Relaxed crystal structures

Ti3Fe4Ge (I41/amd), relaxed in PBE:
{"group": "I4_1/amd", "origin": 1, "cell": {"a": 5.858, "c": 11.684}, "sites": [["Ge", "4a", 0, 0, 0], ["Ti", "4b", 0, 0, 0.5], ["Ti", "8e", 0, 0, 0.2465], ["Fe", "16f", 0.2544, 0.25, 0.125]]}
